Relaxed surfaces of Nb6NC5 (C2/m)

Miller indices refer to the conventional cell with roughly a = 5.5 Å, b = 9.5 Å, c = 5.5 Å, beta = 109.5°. A slab's termination, or an adsorbate's site, needn't be the most stable one. Unless it was free, the lattice is the bulk crystal's, which may come from another functional.

A (131) slab (25 C, 5 N and 30 Nb atoms), relaxed in r2SCAN:
60
Lattice="7.0716 0 0 2.82 8.4916 0 0 0 23.832" pbc="T T F"
C 4.963 0.719 7.369
C 7.762 2.128 7.39
C 6.357 4.94 7.372
C 2.126 6.368 7.386
C 4.924 7.782 7.392
N 3.55 3.544 7.462
Nb 2.795 1.373 7.592
Nb 5.667 2.801 7.572
Nb 8.448 4.274 7.581
Nb 4.268 5.714 7.573
Nb 7.081 7.093 7.578
Nb 9.876 8.483 7.601
N 7.067 0.001 9.652
Nb 4.892 0.711 9.68
C 2.805 1.414 9.67
Nb 0.74 2.197 9.692
C 5.658 2.824 9.659
Nb 3.509 3.53 9.686
C 1.413 4.249 9.69
Nb 6.385 4.962 9.665
C 4.234 5.675 9.658
Nb 9.127 6.312 9.69
C 7.078 7.078 9.684
Nb 5.022 7.771 9.696
Nb 2.816 1.418 11.82
C 4.952 0.71 11.916
C 7.776 2.125 11.913
Nb 5.62 2.784 11.922
C 3.534 3.539 11.92
Nb 1.454 4.233 11.905
N 6.362 4.956 11.916
Nb 4.198 5.678 11.927
C 2.118 6.372 11.912
Nb 7.103 7.127 11.91
C 4.947 7.786 11.919
Nb 0.015 0.002 12.012
Nb 7.702 2.14 14.136
C 5.645 2.833 14.148
Nb 3.596 3.6 14.142
C 4.239 5.663 14.142
Nb 2.142 6.381 14.146
Nb 4.911 7.714 14.14
C 0.026 0.006 14.162
Nb 5.011 0.709 14.152
N 2.836 1.419 14.18
C 1.418 4.236 14.174
Nb 6.338 4.95 14.167
C 7.066 7.088 14.173
Nb 0.037 0.046 16.239
Nb 2.848 1.428 16.231
Nb 5.643 2.819 16.254
Nb 8.455 4.197 16.259
Nb 4.275 5.638 16.251
Nb 7.056 7.11 16.26
C 0.728 2.129 16.44
C 3.526 3.543 16.446
N 9.173 6.367 16.37
C 4.961 7.783 16.442
C 4.94 0.701 16.463
C 6.366 4.971 16.46

A (10-1) slab (25 C, 5 N and 30 Nb atoms), relaxed in r2SCAN:
60
Lattice="6.3253 0 0 0 9.4941 0 0 0 23.8611" pbc="T T F"
C 1.607 1.588 7.391
C 4.74 1.6 7.405
C 4.745 4.747 7.389
C 1.607 7.906 7.391
C 4.74 7.894 7.405
N 1.602 4.747 7.475
Nb 0.002 0 7.601
Nb 3.168 0 7.613
Nb 3.192 3.129 7.591
Nb 6.322 3.144 7.603
Nb 3.192 6.365 7.591
Nb 6.322 6.35 7.603
C 0.008 0 9.682
N 3.173 0 9.666
Nb 1.533 1.611 9.696
Nb 4.813 1.615 9.714
C 0.011 3.175 9.705
C 3.173 3.158 9.674
Nb 1.541 4.747 9.717
Nb 4.796 4.747 9.673
C 0.011 6.319 9.705
C 3.173 6.336 9.674
Nb 1.533 7.883 9.696
Nb 4.813 7.879 9.714
Nb 0.025 0 11.839
C 1.593 1.578 11.931
C 4.756 1.569 11.931
Nb 0.043 3.139 11.916
Nb 3.143 3.139 11.945
C 1.593 4.747 11.931
N 4.756 4.747 11.931
Nb 0.043 6.355 11.916
Nb 3.143 6.355 11.945
C 1.593 7.916 11.931
C 4.756 7.926 11.931
Nb 3.161 0 12.022
Nb 4.698 1.615 14.147
Nb 1.645 4.747 14.144
Nb 4.698 7.879 14.147
N 0.013 0 14.195
C 3.178 0 14.179
Nb 1.653 1.611 14.165
C 0.013 3.158 14.187
C 3.175 3.175 14.156
Nb 4.715 4.747 14.188
C 0.013 6.336 14.187
C 3.175 6.319 14.156
Nb 1.653 7.883 14.165
Nb 0.018 0 16.248
Nb 3.184 0 16.26
Nb 3.19 3.144 16.259
Nb 6.319 3.129 16.271
Nb 3.19 6.35 16.259
Nb 6.319 6.365 16.271
N 1.584 4.747 16.386
C 1.579 1.588 16.47
C 4.771 1.6 16.456
C 4.766 4.747 16.472
C 1.579 7.906 16.47
C 4.771 7.894 16.456
